Relaxed surfaces of SSc2 (R-3m)

Miller indices refer to the conventional cell with roughly a = 3.5 Å, c = 17.4 Å. A slab's termination, or an adsorbate's site, needn't be the most stable one. Unless it was free, the lattice is the bulk crystal's, which may come from another functional.

A (10-14) slab (6 S and 12 Sc atoms), relaxed in r2SCAN:
18
Lattice="3.5551 0 0 0 6.9778 0 0 0 27.4342" pbc="T T F"
S 1.778 1.606 7.203
Sc 0 3.365 7.595
Sc 0 6.812 7.785
Sc 1.778 1.478 9.881
Sc 1.778 5.108 9.893
S 0 3.279 10.066
Sc 0 0.031 12.446
S 1.778 5.207 12.445
Sc 0 3.381 12.562
Sc 1.778 1.786 14.872
Sc 1.778 5.135 14.988
S 0 6.937 14.989
S 1.778 1.888 17.369
Sc 0 0.058 17.541
Sc 0 3.688 17.553
Sc 1.778 5.332 19.649
Sc 1.778 1.801 19.839
S 0 3.56 20.231

A (0001) slab (3 S and 6 Sc atoms), relaxed in r2SCAN:
9
Lattice="3.5551 0 0 -1.7775 3.0788 0 0 0 29.1525" pbc="T T F"
Sc 0 0 7.469
S 0 2.053 8.915
Sc 1.778 1.026 10.416
Sc 0 2.053 13.093
S 1.778 1.026 14.576
Sc 0 0 16.06
Sc 1.778 1.026 18.736
S 0 0 20.237
Sc 0 2.053 21.684

A (1 0 -1 16) slab (11 S and 22 Sc atoms), relaxed in r2SCAN:
33
Lattice="3.5551 0 0 0 17.3627 0 0 0 27.0448" pbc="T T F"
Sc 0 4.223 7.633
S 1.778 2.556 8.29
Sc 1.778 6.9 8.519
Sc 0 10.04 9.472
S 0 5.575 9.699
Sc 0 1.431 9.755
S 1.778 8.536 10.439
Sc 1.778 12.819 10.428
Sc 1.778 3.992 10.565
Sc 0 15.883 11.444
S 0 11.441 11.548
Sc 0 7.152 11.647
S 1.778 14.374 12.414
Sc 1.778 1.371 12.475
Sc 1.778 9.944 12.564
Sc 0 4.192 13.471
S 0 17.255 13.522
Sc 0 12.956 13.574
Sc 1.778 7.204 14.481
S 1.778 2.774 14.631
Sc 1.778 15.777 14.57
Sc 0 9.996 15.398
S 0 5.707 15.497
Sc 0 1.265 15.601
Sc 1.778 13.156 16.48
Sc 1.778 4.329 16.617
S 1.778 8.611 16.606
S 0 11.573 17.346
Sc 0 15.717 17.29
Sc 0 7.108 17.573
Sc 1.778 10.248 18.526
S 1.778 14.592 18.755
Sc 0 12.925 19.411

A (1 0 -1 13) slab (10 S and 20 Sc atoms), relaxed in r2SCAN:
30
Lattice="3.5551 0 0 -1.7775 14.4856 0 0 0 27.627" pbc="T T F"
Sc 0 5.04 7.623
S 1.778 3.338 8.162
Sc 1.778 7.684 8.714
Sc 0 2.1 9.538
S 0 6.252 9.766
Sc 0 10.617 9.83
Sc 1.778 4.614 10.526
S 1.778 9.127 10.8
Sc 1.778 13.569 11.063
Sc 0 7.642 11.854
S 0 12 11.909
Sc 1.778 1.796 12.222
Sc 1.778 10.491 12.952
S 0 0.29 13.269
Sc 0 4.733 13.477
Sc 0 13.203 14.15
S 1.778 3.161 14.358
Sc 1.778 7.445 14.675
Sc 0 1.655 15.405
S 0 5.936 15.718
Sc 0 10.294 15.773
Sc 1.778 4.368 16.564
S 1.778 8.809 16.827
Sc 1.778 13.322 17.101
Sc 0 7.319 17.797
S 0 11.684 17.861
Sc 1.778 1.35 18.089
Sc 1.778 10.252 18.913
S 0 0.113 19.465
Sc 0 12.896 20.004

A (1 0 -1 10) slab (10 S and 20 Sc atoms), relaxed in r2SCAN:
30
Lattice="3.5551 0 0 0 11.7115 0 0 0 29.8615" pbc="T T F"
Sc 0 6.161 7.612
S 1.778 4.409 7.992
Sc 1.778 8.645 8.909
Sc 0 3.066 9.259
S 0 7.158 9.872
Sc 1.778 5.456 10.461
Sc 0 11.668 10.48
S 1.778 9.985 11.056
Sc 1.778 2.494 11.908
Sc 0 8.412 12.049
S 0 0.889 12.794
Sc 0 5.233 13.375
Sc 1.778 10.928 13.458
S 1.778 3.622 14.191
Sc 1.778 7.921 14.807
Sc 0 2.012 15.055
S 0 6.312 15.67
Sc 0 10.718 16.404
Sc 1.778 4.7 16.486
S 1.778 9.045 17.067
Sc 1.778 1.522 17.813
Sc 0 7.439 17.953
S 0 11.66 18.805
Sc 0 4.477 19.4
Sc 1.778 9.977 19.382
S 1.778 2.775 19.989
Sc 1.778 6.868 20.602
Sc 0 1.289 20.953
S 0 5.524 21.87
Sc 1.778 3.772 22.25

A (0 1 -1 17) slab (11 S and 22 Sc atoms), relaxed in r2SCAN:
33
Lattice="3.5551 0 0 1.7775 18.3362 0 0 0 25.9344" pbc="T T F"
Sc 3.555 1.355 7.714
S 3.555 3.817 8.082
Sc 3.555 16.941 8.462
Sc 3.555 6.072 9.165
Sc 1.778 13.856 9.261
S 1.778 0.96 9.41
Sc 1.778 3.463 9.95
Sc 3.555 10.748 10.147
S 1.778 16.218 10.11
S 3.555 13.19 10.9
Sc 3.555 0.261 11.037
Sc 1.778 7.788 11.221
S 1.778 10.264 11.846
Sc 3.555 15.601 11.82
Sc 3.555 4.947 12.304
Sc 1.778 12.681 12.653
S 3.555 7.379 12.967
Sc 1.778 2.076 13.281
Sc 3.555 9.811 13.631
S 1.778 4.493 14.088
Sc 1.778 17.492 14.115
Sc 1.778 6.969 14.714
Sc 3.555 14.496 14.897
S 3.555 1.567 15.035
Sc 3.555 4.009 15.788
S 3.555 16.875 15.825
Sc 1.778 11.294 15.984
S 1.778 13.797 16.524
Sc 1.778 0.901 16.674
Sc 3.555 8.685 16.769
Sc 1.778 16.152 17.472
S 3.555 10.94 17.853
Sc 3.555 13.402 18.221
